Relaxed point defects in Hg2ZnSe3 (Cc)

Each is one defect in a periodic cell, named by the atoms that it adds and removes. Nearby atoms may have rearranged, and its site needn't be the most stable one. Unless it was free, the lattice is the bulk crystal's, which may come from another functional.

One interstitial Ag atom (AgHg16Se24Zn8), relaxed in r2SCAN+rVV10 with the lattice free:
49
Lattice="6.0349 6.4 -6.9159 6.0351 -6.3738 -6.8913 -26.7109 -0.0257 13.7765" pbc="T T T"
Se 8.415 -0.911 -11.345
Zn 7.19 0.97 -10.365
Se 3.708 -1.101 -7.668
Zn 6.037 -1.03 -6.917
Hg 2.346 1.067 -6.906
Se -1.334 -0.956 -4.456
Se 2.166 -3.361 -4.306
Se -4.733 1.18 -4.337
Se 2.524 1.046 -4.243
Se -1.277 3.011 -4.059
Hg -6.038 -0.883 -3.536
Hg -2.436 -3.165 -3.426
Hg 1.106 -1.042 -3.403
Zn -2.465 0.956 -3.44
Hg 1.347 3.267 -3.406
Se -6.154 -5.529 -0.997
Se -2.484 0.841 -0.983
Se -9.818 0.885 -1.025
Se -2.511 -3.083 -0.775
Se -5.985 -1.152 -0.792
Se -6.187 3.296 -0.802
Zn -10.958 -1.063 -0.073
Hg -3.624 3.059 -0.101
Zn -3.668 -1.074 -0.001
Hg -7.346 1.016 -0.036
Hg -10.972 3.058 0.016
Zn -7.325 5.321 -0.033
Hg -7.266 -3.336 0.306
Se -10.978 -1.02 2.404
Se -14.712 -3.393 2.628
Se -7.187 1.031 2.632
Se -14.495 1.065 2.654
Se -11.029 2.996 2.678
Hg -16.075 3.31 3.288
Zn -12.12 0.871 3.373
Hg -12.222 -3.137 3.478
Hg -15.821 -1.111 3.454
Hg -8.547 -1.076 3.489
Ag -13.426 3.184 4.361
Se -19.506 0.865 5.867
Se -15.819 3.304 6.044
Se -19.53 -3.086 6.124
Se -15.678 -1.17 6.112
Se -19.33 5.24 6.093
Hg -17.001 1.03 6.767
Hg -20.675 -5.362 6.894
Hg -20.648 3.053 6.863
Se -20.686 -0.953 9.325
Zn -21.87 0.959 10.316

One interstitial O atom (Hg24OSe36Zn12), relaxed in r2SCAN+rVV10 with the lattice free:
73
Lattice="-0.0013 -12.6917 0.0209 8.5578 19.0271 6.9001 3.805 19.0038 20.7562" pbc="T T T"
Zn 0.008 -7.372 0.021
Hg 0.218 -11.541 0.351
Hg 2.431 -3.051 3.428
Hg 2.489 5.25 3.434
Zn 2.498 0.983 3.536
Se 2.493 0.875 5.984
Se 2.341 -3.052 6.092
Se 6.055 3.372 6.097
Se 2.611 5.24 6.113
Se 6.276 11.621 6.06
Se 6.174 7.183 6.478
Hg 4.873 9.498 6.72
Hg 4.99 1.107 6.907
Hg 1.282 3.061 6.87
Zn 4.831 5.229 7.116
Se 8.552 11.749 9.387
Se 4.792 5.285 9.536
Se 4.87 9.272 9.464
Se 5.086 13.646 9.539
Se 8.476 15.679 9.541
Se 8.702 20.084 9.826
Hg 3.715 11.485 10.334
Hg 3.66 2.994 10.4
Zn 3.714 7.324 10.365
Hg 7.308 9.641 10.409
Zn 7.378 13.665 10.382
Hg 7.281 17.888 10.398
Se 3.703 7.249 12.812
Se 7.333 13.579 12.847
Se 3.707 3.215 13.016
Se 3.867 11.6 12.993
Se 7.296 9.644 13.061
Se 7.51 17.91 13.061
Zn 2.563 5.249 13.634
Hg 2.566 9.443 13.805
Zn 6.159 11.661 13.834
Zn 9.823 18.003 13.838
Hg 6.156 7.368 13.854
Hg 9.793 13.691 13.854
Hg 6.209 15.755 13.926
Se 6.109 11.74 16.297
Se 9.798 18.079 16.298
Se 9.726 22.012 16.444
Se 6.311 20.058 16.492
Se 9.953 26.439 16.478
Se 6.067 15.725 16.557
Hg 8.583 24.286 17.234
Hg 4.986 9.519 17.29
Zn 4.977 13.671 17.29
Hg 8.6 15.913 17.282
Zn 8.626 20.002 17.278
Hg 4.816 18.019 17.356
Se 8.62 19.896 19.744
Se 4.96 13.558 19.763
Se 8.582 15.978 19.945
Se 8.769 24.277 19.889
Se 4.958 9.635 19.962
Se 5.098 17.972 19.984
Hg 3.83 15.753 20.734
Zn 7.428 17.982 20.714
Hg 7.508 22.101 20.72
Hg 7.425 13.733 20.769
Hg 11.06 20.045 20.821
Se 11.093 24.385 22.965
Se 7.421 18.097 23.196
Se 7.392 21.987 23.39
Se 7.567 26.444 23.4
Se 11.033 28.401 23.351
Se 11.216 32.836 23.432
Zn 9.929 26.319 23.929
Hg 9.902 30.666 24.144
Hg 9.891 22.404 24.197
O 10.42 25.636 25.627

One interstitial F atom (FHg24Se36Zn12), relaxed in r2SCAN+rVV10 with the lattice free:
73
Lattice="4.7645 -0.0084 -13.7537 3.7937 6.356 20.6316 7.6009 0.0018 41.2601" pbc="T T T"
Zn 4.838 1.003 -3.443
Se 4.817 0.906 -0.989
Se 7.447 1.005 2.615
Zn 2.487 1.022 3.436
Hg 6.166 3.194 3.454
Se 2.452 0.904 5.901
Se 6.144 3.233 6.118
Hg 4.913 1.048 6.911
Se 5.035 1.067 9.557
Se 8.49 3.04 9.576
Hg 3.811 3.351 10.23
Zn 7.362 0.995 10.295
Hg 7.2 5.285 10.275
Se 7.335 0.895 12.762
Se 3.691 3.302 12.891
Se 7.509 5.254 12.933
Hg 2.53 1.07 13.72
Hg 9.795 1.079 13.768
Hg 6.196 3.088 13.754
Se 9.789 5.438 16.187
Se 9.964 1.056 16.418
Se 6.148 3 16.398
Zn 4.989 0.988 17.155
Hg 8.68 3.244 17.188
Hg 4.994 5.273 17.187
Se 4.983 0.905 19.615
Se 8.63 3.345 19.829
Se 5.142 5.272 19.847
Hg 7.459 1.084 20.569
Zn 7.451 5.332 20.624
Hg 3.892 3.074 20.695
Se 7.455 5.463 23.082
Se 7.504 1.15 23.205
Se 10.973 2.821 23.307
Hg 9.966 5.145 23.993
Hg 6.273 3.316 24.065
Zn 9.728 0.677 24.191
Se 10.011 1.074 26.638
Se 6.218 3.326 26.724
Se 10.061 5.293 26.669
Zn 5.059 5.334 27.474
Hg 8.744 3.18 27.563
Se 12.318 5.438 29.932
Se 12.522 1.045 30.22
Se 8.652 3.035 30.197
Zn 7.542 0.966 30.888
Hg 11.212 3.247 30.914
Hg 7.467 5.279 30.978
Se 7.524 0.892 33.351
Se 11.101 3.303 33.579
Se 7.653 5.236 33.623
Hg 9.969 1.034 34.396
Hg 6.387 3.041 34.446
Hg 13.61 3.046 34.398
Zn 9.979 5.32 34.371
Se 9.943 5.4 36.832
Se 10.13 1.088 37.041
Se 13.605 2.999 37.045
Hg 8.703 3.238 37.793
Hg 12.407 5.235 37.81
Se 8.807 3.366 40.451
Se 12.612 5.275 40.463
Zn 7.598 5.339 41.231
Hg 7.714 1.125 41.334
Hg 11.326 3.107 41.308
Se 14.947 5.363 43.64
Se 11.196 3.032 43.927
Hg 10.031 5.329 44.727
F 12.582 5.394 45.583
Se 10.098 5.26 47.383
Zn 12.545 5.358 47.652
Se 12.461 5.472 50.39
Zn 10.181 5.318 54.962

One interstitial Al atom (AlHg24Se36Zn12), relaxed in r2SCAN+rVV10 with the lattice free:
73
Lattice="0.0398 -12.6343 0.0263 8.7325 18.9103 6.9302 4.0341 18.8967 20.6307" pbc="T T T"
Hg 0.994 -7.486 3.089
Zn 2.604 1.058 3.541
Hg 2.612 -3.248 3.577
Al 3.24 5.11 3.846
Se 6.269 11.554 5.82
Se 2.589 0.856 5.974
Se 6.401 7.233 6.036
Se 2.576 -3.046 6.197
Se 3.004 5.21 6.23
Se 6.341 3.239 6.258
Hg 1.422 3.042 6.87
Hg 5.136 9.418 6.901
Hg 5.087 0.957 7.01
Zn 5.319 5.298 7.071
Se 7.448 11.628 8.969
Se 5.282 5.448 9.497
Se 4.821 9.284 9.545
Se 4.962 13.916 9.604
Se 8.812 15.48 9.619
Se 9.016 20.024 9.629
Zn 3.818 7.229 10.343
Hg 3.818 11.645 10.334
Zn 7.289 13.69 10.305
Hg 3.725 3.513 10.375
Hg 7.282 9.196 10.418
Hg 7.789 17.784 10.449
Se 3.949 7.183 12.808
Se 7.616 13.452 12.756
Se 3.944 3.3 13.024
Se 7.66 9.615 13.008
Se 4.081 11.514 12.993
Se 7.778 17.826 13.095
Hg 2.714 1.051 13.676
Zn 2.788 5.282 13.833
Hg 6.43 7.381 13.811
Hg 2.737 9.338 13.756
Zn 6.401 11.576 13.78
Hg 10.078 13.606 13.788
Hg 6.44 15.617 13.796
Zn 10.089 17.867 13.878
Se 6.392 11.63 16.251
Se 10.083 17.964 16.345
Se 10.253 26.166 16.436
Se 6.481 15.516 16.458
Se 6.627 20.032 16.454
Se 10.019 21.955 16.461
Hg 5.38 17.809 17.124
Zn 5.268 13.549 17.252
Hg 9.028 15.714 17.326
Zn 8.935 19.916 17.291
Hg 8.74 24.145 17.298
Hg 5.237 9.467 17.359
Se 5.263 13.46 19.725
Se 5.462 17.823 19.816
Se 8.919 19.849 19.768
Se 9.191 24.129 19.937
Se 5.28 9.662 20.009
Se 8.934 15.82 19.996
Zn 7.757 17.869 20.637
Hg 4.198 7.331 20.675
Hg 7.742 13.544 20.748
Hg 4.147 15.702 20.671
Hg 7.785 22.065 20.831
Se 7.623 17.935 23.096
Se 11.62 24.308 23.209
Se 11.722 32.521 23.274
Se 11.48 28.235 23.354
Se 8.061 21.912 23.529
Se 8.11 26.07 23.487
Hg 10.084 30.483 23.805
Zn 10.462 26.216 24.213
Hg 10.736 22.064 24.284
Zn 12.572 30.521 27.395

One interstitial B atom (BHg24Se36Zn12), relaxed in r2SCAN+rVV10 with the lattice free:
73
Lattice="0.0165 -12.6844 0.0729 8.7226 18.9762 6.8644 4.082 18.9035 20.5328" pbc="T T T"
B 0.485 0.265 0.743
Se 0.573 0.819 2.611
Hg 2.659 -3.116 3.446
Zn 2.875 0.938 3.54
Hg 2.566 5.295 3.471
Se 5.291 7.413 5.565
Se 2.648 0.889 5.961
Se 6.258 3.443 6.044
Se 2.376 -3.027 6.09
Se 2.52 5.083 6.1
Se 6.491 11.706 6.135
Hg 7.46 7.092 6.703
Zn 4.827 5.292 6.795
Hg 5.116 1.22 6.941
Hg 4.83 9.847 6.874
Hg 8.615 15.561 6.978
Se 5.069 5.38 9.263
Se 5.139 9.241 9.443
Se 8.819 11.682 9.373
Se 5.296 13.706 9.509
Se 8.783 15.608 9.586
Hg 7.716 9.388 10.119
Hg 3.906 3.172 10.303
Zn 3.899 7.294 10.265
Hg 3.962 11.505 10.252
Zn 7.597 13.59 10.34
Hg 7.393 17.73 10.365
Se 3.864 7.186 12.724
Se 7.49 9.495 12.829
Se 7.565 13.555 12.799
Se 4.112 11.532 12.905
Se 3.966 3.303 12.958
Se 7.729 17.985 12.957
Hg 2.79 1.047 13.661
Hg 2.744 9.41 13.734
Zn 6.445 11.553 13.667
Zn 10.057 17.995 13.717
Hg 9.873 21.878 13.738
Hg 10.056 13.617 13.762
Hg 6.461 15.781 13.818
Hg 6.226 7.369 13.887
Se 6.507 11.703 16.145
Se 10.209 18.037 16.176
Se 10.305 26.378 16.345
Se 6.654 20.032 16.43
Se 10.103 21.922 16.372
Se 6.384 15.757 16.481
Zn 5.302 13.648 17.054
Hg 8.968 15.892 17.092
Hg 8.975 24.215 17.12
Zn 8.991 19.901 17.189
Hg 5.468 9.613 17.359
Hg 5.173 18.032 17.358
Se 5.255 13.48 19.521
Se 9.01 19.862 19.644
Se 8.995 15.908 19.775
Se 9.127 24.101 19.782
Se 5.109 9.37 19.923
Se 5.624 17.916 20.209
Hg 7.774 13.63 20.338
Hg 7.615 22.001 20.529
Zn 4.2 11.507 20.583
Zn 11.449 24.235 20.592
Zn 8.048 17.916 20.749
Se 7.857 26.294 22.931
Se 11.501 24.344 23.07
Se 11.723 32.625 23.13
Se 8.103 17.912 23.173
Se 7.831 21.923 23.201
Se 11.628 28.123 23.221
Zn 10.147 26.255 23.765
Hg 10.37 22.081 23.881
Hg 10.61 30.378 24.023

One interstitial C atom (CHg24Se36Zn12), relaxed in r2SCAN+rVV10 with the lattice free:
73
Lattice="-0.0381 -12.7559 -0.016 8.5213 -19.0994 6.9332 3.8659 -19.0968 20.704" pbc="T T T"
C 0.589 -11.473 3.029
Hg 2.427 -15.689 3.485
Hg 2.501 -7.289 3.507
Zn 2.427 -11.637 3.735
Se 5.749 -18.136 5.829
Se 6.18 -26.597 6.131
Se 2.539 -20.253 6.148
Se 2.349 -15.769 6.14
Se 2.551 -11.8 6.142
Se 6.071 -22.112 6.168
Zn 8.475 -26.445 6.919
Zn 4.859 -20.152 6.919
Hg 1.267 -18.084 6.931
Zn 1.295 -13.735 6.949
Hg 5.048 -24.387 7.036
Hg 4.792 -15.893 7.132
Se 8.582 -31.835 8.832
Se 8.524 -26.294 9.379
Se 4.758 -20.063 9.394
Se 8.471 -22.509 9.628
Se 5.002 -24.439 9.678
Se 5.169 -16.158 9.688
Hg 8.091 -28.739 10.104
Hg 3.595 -22.302 10.373
Zn 3.753 -18.02 10.37
Hg 3.844 -14.003 10.375
Zn 7.299 -24.485 10.455
Hg 6.945 -20.615 10.689
Se 7.297 -28.426 12.849
Se 3.674 -18.159 12.834
Se 7.343 -24.535 12.899
Se 3.867 -26.567 13.035
Se 3.708 -22.098 13.031
Se 7.461 -32.842 13.141
Hg 6.095 -30.562 13.751
Zn 6.181 -26.495 13.829
Hg 2.586 -24.374 13.793
Hg 9.681 -28.779 13.869
Hg 6.228 -22.344 13.89
Se 9.857 -32.733 16.35
Se 6.188 -26.355 16.292
Se 6.343 -30.747 16.424
Se 9.957 -37.048 16.523
Se 9.67 -28.759 16.525
Se 6.179 -22.44 16.524
Hg 5.012 -20.154 17.138
Zn 8.631 -30.823 17.3
Hg 5.112 -28.557 17.285
Hg 8.652 -26.422 17.344
Zn 4.983 -24.447 17.257
Hg 8.658 -34.856 17.356
Se 4.959 -24.508 19.714
Se 5.166 -32.83 19.801
Se 8.653 -30.93 19.762
Se 8.727 -39.35 19.975
Se 8.551 -34.851 20
Se 5.019 -28.469 19.964
Hg 7.395 -37.169 20.641
Zn 11.045 -39.201 20.732
Hg 3.972 -22.223 20.728
Hg 11.081 -35.053 20.802
Zn 7.427 -32.809 20.763
Hg 7.537 -28.833 20.897
Se 11.034 -39.088 23.189
Se 7.444 -32.628 23.232
Se 7.543 -36.998 23.301
Se 11.209 -43.492 23.393
Se 11.107 -35.16 23.451
Se 7.447 -28.739 23.515
Zn 9.831 -37.145 24.084
Hg 9.966 -41.302 24.212
Hg 9.892 -32.917 24.179
Hg 12.06 -49.686 27.072
